Relaxed point defects in Sc2PtGe (Amm2)

Each is one defect in a periodic cell, named by the atoms that it adds and removes. Nearby atoms may have rearranged, and its site needn't be the most stable one. Unless it was free, the lattice is the bulk crystal's, which may come from another functional.

One Pt vacancy (Ge12Pt11Sc24), relaxed in r2SCAN:
47
Lattice="0 0 10.2246 -8.3648 -5.3078 -5.1123 -16.7295 -21.2312 0" pbc="T T T"
Pt -16.73 -17.663 -2.751
Pt -20.875 -21.231 -2.741
Pt -8.365 -7.14 -2.709
Sc -18.882 -19.364 -2.192
Sc -14.614 -15.923 -2.178
Sc -10.477 -8.861 -2.178
Sc -6.309 -5.308 -2.137
Sc -20.87 -21.231 0.01
Sc -16.73 -17.689 -0.003
Sc -12.52 -14.17 0.015
Sc -4.21 -3.555 0.015
Sc -8.365 -7.068 0.099
Sc 0 0 0.309
Ge -18.816 -19.447 0.622
Ge -14.617 -15.923 0.636
Ge -10.457 -12.36 0.624
Ge -10.457 -8.871 0.624
Ge -2.086 -1.784 0.622
Ge -6.307 -5.308 0.694
Pt -20.901 -22.979 2.344
Pt -12.558 -12.363 2.344
Pt -16.73 -19.399 2.403
Pt -8.365 -8.876 2.361
Pt -4.22 -5.308 2.371
Sc -22.941 -24.672 2.92
Sc -14.618 -17.678 2.934
Sc -14.618 -14.169 2.934
Sc -10.48 -10.616 2.935
Sc -6.212 -7.175 2.92
Sc -18.785 -21.231 2.975
Sc -20.885 -22.984 5.128
Sc -12.574 -12.369 5.128
Sc -8.365 -8.85 5.109
Sc -4.224 -5.308 5.122
Sc -16.73 -19.471 5.211
Ge -23.008 -24.755 5.735
Ge -14.637 -17.668 5.736
Ge -14.637 -14.179 5.736
Ge -10.478 -10.616 5.749
Ge -6.279 -7.092 5.735
Ge -18.787 -21.231 5.806
Pt -12.536 -14.176 7.456
Pt -8.365 -10.616 7.455
Pt -4.193 -3.56 7.456
Sc -10.477 -12.37 8.047
Sc -2.153 -1.867 8.032
Sc -8.365 -10.616 10.205
